Relaxed structures from a DFT study of gaseous GaCl2(NMe3); name: dichloro(trimethylamine)gallium

They can include metastable forms and fragments. An ion may have rearranged or come apart. Learned potentials proposed many of the starting structures.

The neutral form of GaCl2(NMe3) (3 C, 2 Cl, 1 Ga, 9 H and 1 N atoms, doublet), relaxed in ωB97X-D3(BJ):
16
pbc="F F F"
Ga 2.011 -0.312 0.507
Cl 2.766 1.644 -0.17
Cl 1.728 -0.407 2.69
C -0.047 0.032 -1.553
N -0.014 -0.113 -0.086
C -0.734 -1.33 0.333
C -0.603 1.079 0.56
H 0.522 0.925 -1.841
H -1.088 0.124 -1.906
H 0.417 -0.85 -2.018
H -0.666 -1.433 1.423
H -1.793 -1.273 0.028
H -0.269 -2.209 -0.136
H -0.033 1.968 0.262
H -1.658 1.191 0.257
H -0.539 0.965 1.65

The cation of GaCl2(NMe3) (3 C, 2 Cl, 1 Ga, 9 H and 1 N atoms, charge +1, singlet), relaxed in ωB97X-D3(BJ):
16
pbc="F F F"
Ga 1.589 0.554 0.948
Cl 1.292 0.571 3.005
Cl 3.243 0.949 -0.242
C 0.146 0.194 -1.509
N -0.032 0.007 -0.039
C -0.249 -1.439 0.273
C -1.194 0.81 0.447
H 0.327 1.255 -1.726
H -0.767 -0.138 -2.025
H 1.003 -0.397 -1.855
H -0.373 -1.567 1.358
H -1.156 -1.79 -0.241
H 0.612 -2.026 -0.079
H -1.025 1.873 0.225
H -2.105 0.474 -0.069
H -1.31 0.672 1.529

The anion of GaCl2(NMe3) (3 C, 2 Cl, 1 Ga, 9 H and 1 N atoms, charge -1, singlet), relaxed in ωB97X-D3(BJ):
16
pbc="F F F"
Ga 1.997 -0.326 1.436
Cl 2.404 2.008 0.894
Cl 0.388 -0.032 3.233
C 0.563 -0.033 -1.457
N -0.021 -0.126 -0.129
C -0.74 -1.374 0.067
C -0.851 1.031 0.177
H 1.153 0.893 -1.525
H -0.213 -0.037 -2.254
H 1.244 -0.884 -1.62
H -1.098 -1.422 1.106
H -1.605 -1.469 -0.627
H -0.057 -2.222 -0.1
H -0.24 1.941 0.096
H -1.723 1.098 -0.512
H -1.202 0.954 1.216
